Relaxed surfaces of BiOsTiO6 (P21)

Miller indices refer to the conventional cell with roughly a = 5.4 Å, b = 5.5 Å, c = 7.8 Å, beta = 90.3°. A slab's termination, or an adsorbate's site, needn't be the most stable one. Unless it was free, the lattice is the bulk crystal's, which may come from another functional.

A (001) slab (8 Bi, 48 O, 8 Os and 8 Ti atoms, net moment 0.1 μB), relaxed in r2SCAN with the first 32 atoms held:
72
Lattice="7.5723 0 0 0.0791 7.5859 0 0 0 30.7649" pbc="T T F"
Ti 6.846 1.123 12.942
Ti 3.099 4.916 12.942
O 3.402 3.08 13.139
O 7.228 6.873 13.139
Os 3.064 1.169 13.203
O 1.174 1.498 13.165
Os 6.889 4.962 13.203
O 5 5.291 13.165
O 4.99 0.939 13.608
O 6.691 3.064 13.644
O 1.243 4.732 13.608
O 2.945 6.857 13.644
O 2.914 1.489 15.174
Bi 0.983 2.872 15.188
O 6.739 5.282 15.174
Bi 4.809 6.665 15.188
O 7.226 0.992 15.394
Bi 4.793 2.83 15.371
O 3.48 4.785 15.394
Bi 1.046 6.623 15.371
O 4.997 0.952 16.921
O 6.696 3.064 16.949
O 1.25 4.745 16.921
O 2.95 6.857 16.949
Os 6.895 1.138 17.364
O 3.443 3.027 17.359
Os 3.148 4.931 17.364
O 7.269 6.82 17.359
O 1.226 1.431 17.491
O 5.052 5.224 17.491
Ti 3.057 1.127 17.624
Ti 6.883 4.92 17.624
O 3.041 4.758 7.414
Bi 4.877 3.032 7.795
O 6.8 2.923 8.85
O 4.955 1.085 8.859
O 5.03 4.779 9.052
O 3.184 2.923 9.165
O 1.133 4.895 9.226
Os 2.996 5.006 9.163
O 3.081 6.807 9.174
O 6.876 6.758 9.311
Os 6.84 0.991 9.446
O 1.136 1.074 9.528
Ti 2.983 1.054 9.636
Ti 6.947 4.85 9.605
O 6.551 1.452 11.199
O 2.977 4.968 11.177
O 3.256 0.902 11.367
O 6.989 4.656 11.359
O 6.597 1.303 19.234
O 2.823 5.136 19.216
O 3.264 0.901 19.363
O 7.071 4.679 19.382
Ti 3.121 4.838 20.904
Ti 6.845 1.19 20.97
O 1.207 1.629 21.145
O 3.474 3.054 21.081
O 7.497 6.877 21.214
Os 3.091 1.208 21.253
Os 6.967 4.905 21.257
O 4.981 5.351 21.373
O 5.016 0.732 21.54
O 6.689 2.992 21.694
O 1.352 4.599 21.731
O 2.902 6.801 21.681
Bi 5.016 6.774 22.982
Bi 0.853 2.658 23.137
Bi 1.088 6.754 23.085
O 2.703 1.369 23.155
O 6.81 5.411 23.192
O 7.225 0.844 23.301

A (001) slab (8 Bi, 48 O, 8 Os and 8 Ti atoms), relaxed in r2SCAN with the first 32 atoms held:
72
Lattice="7.5723 0 0 0.0791 7.5859 0 0 0 29.2145" pbc="T T F"
O 1.174 1.498 11.615
O 3.402 3.08 11.588
O 5 5.291 11.615
O 7.228 6.873 11.588
Os 3.064 1.169 11.653
Os 6.889 4.962 11.653
O 4.99 0.939 12.058
O 6.691 3.064 12.094
O 1.243 4.732 12.058
O 2.945 6.857 12.094
O 2.914 1.489 13.624
Bi 0.983 2.872 13.637
O 6.739 5.282 13.624
Bi 4.809 6.665 13.637
O 7.226 0.992 13.844
Bi 4.793 2.83 13.82
O 3.48 4.785 13.844
Bi 1.046 6.623 13.82
O 4.997 0.952 15.371
O 6.696 3.064 15.398
O 1.25 4.745 15.371
O 2.95 6.857 15.398
Os 6.895 1.138 15.813
O 3.443 3.027 15.809
Os 3.148 4.931 15.813
O 7.269 6.82 15.809
O 1.226 1.431 15.94
O 5.052 5.224 15.94
Ti 3.057 1.127 16.074
Ti 6.883 4.92 16.074
O 6.606 1.309 17.678
O 2.859 5.102 17.678
O 6.824 2.927 7.539
O 3.062 3.027 7.503
O 3.077 6.72 7.539
O 6.887 6.82 7.503
O 4.954 1.069 7.645
O 1.207 4.862 7.645
Os 6.809 0.968 7.862
O 1.091 1.072 7.865
Os 3.062 4.761 7.862
O 4.916 4.865 7.864
Ti 3.062 0.862 8.013
Ti 6.888 4.655 8.013
O 6.645 1.349 9.675
O 2.898 5.141 9.675
O 3.184 0.912 9.799
O 7.01 4.705 9.799
Ti 6.862 1.12 11.42
Ti 3.116 4.913 11.42
O 3.266 0.91 17.818
O 7.092 4.703 17.818
Ti 6.858 1.181 19.423
Ti 3.112 4.974 19.423
Os 3.115 1.222 19.647
O 1.175 1.77 19.638
Os 6.94 5.015 19.647
O 5.001 5.563 19.638
O 3.703 3.152 19.661
O 7.529 6.945 19.661
O 5.048 0.867 20.101
O 1.301 4.66 20.101
O 6.58 3.105 20.188
O 2.834 6.898 20.188
Bi 0.972 2.811 21.541
Bi 4.797 6.603 21.541
O 2.908 1.614 21.625
Bi 4.753 2.978 21.583
O 6.733 5.407 21.625
Bi 1.006 6.771 21.583
O 7.357 0.993 21.789
O 3.611 4.786 21.789

A (111) slab (12 Bi, 72 O, 12 Os and 12 Ti atoms), relaxed in r2SCAN with the first 36 atoms held:
108
Lattice="7.5723 0 0 0.1033 17.7298 0 0 0 24.4513" pbc="T T F"
O 3.401 6.164 10.782
O 7.238 15.029 10.782
O 4.973 8.248 11.278
O 1.239 17.113 11.278
O 3.323 3.397 11.364
O 7.161 12.262 11.364
O 1.171 7.529 11.468
Os 3.069 8.009 11.488
O 5.009 16.394 11.468
Os 6.907 16.874 11.488
O 6.612 3.848 11.593
Ti 6.804 8.239 11.609
O 2.878 12.713 11.593
Ti 3.069 17.104 11.609
O 6.515 0.904 12.128
O 2.78 9.769 12.128
Bi 0.904 5.163 12.424
Bi 4.742 14.028 12.424
Bi 4.713 5.31 12.54
Bi 0.979 14.175 12.54
O 3.165 0.839 12.573
O 7.003 9.704 12.573
O 1.095 2.748 12.806
O 4.933 11.612 12.806
O 6.617 6.838 13.001
O 2.883 15.703 13.001
Ti 6.767 2.386 13.051
Os 2.985 2.642 13.12
Ti 3.032 11.251 13.051
Os 6.822 11.507 13.12
O 3.364 7.193 13.209
O 7.202 16.058 13.209
O 4.911 2.91 13.5
O 1.176 11.775 13.5
O 2.835 4.561 13.67
O 6.672 13.426 13.67
O 6.817 7.786 7.441
O 3.082 16.651 7.441
O 0.979 0.641 7.826
O 4.913 0.81 7.796
O 4.817 9.506 7.826
O 1.179 9.675 7.796
O 7.233 4.991 8.002
O 3.499 13.856 8.002
Os 2.875 0.671 8.113
Os 6.713 9.536 8.113
O 2.774 5.466 8.275
O 6.612 14.331 8.275
Ti 6.669 0.948 8.366
Ti 2.935 9.812 8.366
O 2.752 2.567 8.55
O 6.59 11.432 8.55
Bi 0.747 6.749 8.697
Bi 4.585 15.614 8.697
Bi 4.563 6.56 8.872
Bi 0.828 15.425 8.872
O 6.849 2.46 9.213
O 3.114 11.325 9.213
O 4.891 4.417 9.329
O 1.157 13.282 9.329
Ti 2.922 4.011 9.519
Ti 6.76 12.876 9.519
O 2.914 8.465 9.592
O 6.751 17.33 9.592
Os 6.798 4.286 9.684
Os 3.063 13.151 9.684
O 3.281 0.119 9.811
O 7.119 8.984 9.811
O 1.131 4.447 10.185
O 6.641 6.217 10.213
O 4.969 13.312 10.185
O 2.907 15.082 10.213
O 7.216 4.514 14.394
O 3.481 13.379 14.394
O 1.121 6.745 14.739
O 4.958 15.61 14.739
O 7.026 1.702 14.842
O 3.291 10.567 14.842
O 4.921 5.875 14.921
Os 6.83 6.432 14.925
O 1.187 14.74 14.921
Os 3.095 15.297 14.925
O 2.762 2.242 15.06
Ti 2.917 6.679 15.072
O 6.6 11.107 15.06
Ti 6.755 15.544 15.072
O 6.408 8.204 15.433
O 2.674 17.069 15.433
Bi 4.486 3.905 15.803
Bi 0.751 12.77 15.803
O 3.059 8.106 16.142
O 6.897 16.971 16.142
Ti 2.737 0.864 16.257
Bi 0.66 3.992 16.308
O 2.825 5.217 16.324
Ti 6.574 9.729 16.257
Bi 4.498 12.857 16.308
O 6.663 14.082 16.324
Os 6.601 1.107 16.514
Os 2.866 9.972 16.514
O 4.673 1.002 16.693
O 7.049 5.73 16.686
O 0.939 9.866 16.693
O 3.314 14.595 16.686
O 1.034 1.188 16.954
O 4.872 10.053 16.954
O 6.462 2.923 17.134
O 2.728 11.788 17.134

A (001) slab (16 Bi, 96 O, 16 Os and 16 Ti atoms), relaxed in r2SCAN with the first 64 atoms held:
144
Lattice="10.6628 0 0 -0.0199 10.7745 0 0 0 29.2145" pbc="T T F"
O 5.122 0.803 11.588
O 10.453 0.803 11.588
O 0.231 3.499 11.615
O 5.562 3.499 11.615
O 5.112 6.19 11.588
O 10.443 6.19 11.588
O 0.221 8.886 11.615
O 5.552 8.886 11.615
Os 4 2.386 11.653
Os 9.332 2.386 11.653
Os 3.99 7.773 11.653
Os 9.322 7.773 11.653
O 2.483 1.177 12.058
O 7.815 1.177 12.058
O 2.789 3.861 12.094
O 8.12 3.861 12.094
O 2.473 6.564 12.058
O 7.805 6.564 12.058
O 2.779 9.248 12.094
O 8.111 9.248 12.094
O 4.333 2.268 13.624
O 9.665 2.268 13.624
Bi 1.342 2.669 13.637
Bi 6.674 2.669 13.637
O 4.324 7.655 13.624
O 9.655 7.655 13.624
Bi 1.333 8.056 13.637
Bi 6.664 8.056 13.637
O 0.939 4.936 13.844
O 6.27 4.936 13.844
Bi 3.957 5.376 13.82
Bi 9.288 5.376 13.82
O 0.929 10.324 13.844
O 6.26 10.324 13.844
Bi 3.947 10.763 13.82
Bi 9.278 10.763 13.82
O 2.487 1.163 15.371
O 7.819 1.163 15.371
O 2.785 3.857 15.398
O 8.117 3.857 15.398
O 2.477 6.551 15.371
O 7.809 6.551 15.371
O 2.776 9.245 15.398
O 8.107 9.245 15.398
O 5.055 0.81 15.809
O 10.387 0.81 15.809
Os 1.276 5.069 15.813
Os 6.607 5.069 15.813
O 5.045 6.197 15.809
O 10.377 6.197 15.809
Os 1.266 10.456 15.813
Os 6.598 10.456 15.813
O 0.146 3.509 15.94
O 5.477 3.509 15.94
O 0.136 8.897 15.94
O 5.467 8.897 15.94
Ti 3.975 2.42 16.074
Ti 9.306 2.42 16.074
Ti 3.965 7.807 16.074
Ti 9.297 7.807 16.074
O 1.601 5.155 17.678
O 6.932 5.155 17.678
O 1.591 10.542 17.678
O 6.922 10.542 17.678
O 1.231 5.03 6.699
O 6.577 5.293 6.703
O 1.221 10.418 6.699
O 6.568 10.681 6.703
O 3.159 1.762 7.165
O 8.488 3.166 7.18
O 3.149 7.149 7.165
O 8.479 8.553 7.18
Os 2.057 0.517 7.911
Os 7.381 4.413 7.918
O 3.55 4.665 7.938
Os 2.048 5.904 7.911
Os 7.371 9.801 7.918
O 3.539 10.052 7.938
O 8.891 0.259 7.972
O 8.881 5.646 7.971
O 0.635 1.832 8.071
O 5.964 3.094 8.066
O 0.625 7.219 8.071
O 5.954 8.482 8.065
Ti 9.509 1.895 8.169
Ti 4.175 3.036 8.156
Ti 9.499 7.283 8.169
Ti 4.165 8.423 8.156
O 6.942 5.023 9.628
O 1.629 5.279 9.626
O 6.932 10.411 9.628
O 1.619 10.667 9.626
O 3.685 2.443 9.804
O 8.98 2.47 9.813
O 3.675 7.83 9.804
O 8.97 7.858 9.813
Ti 1.292 5.122 11.383
Ti 6.618 5.105 11.398
Ti 1.282 10.509 11.383
Ti 6.608 10.492 11.398
O 3.677 2.424 17.812
O 9.008 2.424 17.812
O 3.667 7.811 17.812
O 8.998 7.811 17.812
Ti 1.325 5.06 19.428
Ti 6.657 5.06 19.428
Ti 1.315 10.447 19.428
Ti 6.647 10.447 19.428
Os 4.003 2.311 19.644
Os 9.335 2.311 19.645
O 0.432 3.301 19.628
O 5.763 3.301 19.627
Os 3.993 7.698 19.644
Os 9.325 7.698 19.644
O 0.422 8.688 19.628
O 5.753 8.688 19.627
O 4.958 0.529 19.656
O 10.29 0.53 19.656
O 4.948 5.917 19.656
O 10.28 5.917 19.656
O 2.392 1.183 20.105
O 7.723 1.183 20.105
O 2.382 6.57 20.105
O 7.714 6.57 20.105
O 2.899 3.91 20.19
O 8.231 3.91 20.19
O 2.889 9.298 20.19
O 8.221 9.298 20.19
Bi 1.31 2.715 21.536
Bi 6.641 2.715 21.536
Bi 1.3 8.102 21.536
Bi 6.631 8.102 21.536
O 4.43 2.182 21.619
O 9.762 2.182 21.619
Bi 4.086 5.296 21.58
Bi 9.418 5.296 21.58
O 4.421 7.57 21.619
O 9.752 7.57 21.619
Bi 4.076 10.683 21.58
Bi 9.408 10.683 21.58
O 0.848 4.839 21.773
O 6.179 4.839 21.772
O 0.838 10.226 21.773
O 6.169 10.226 21.772
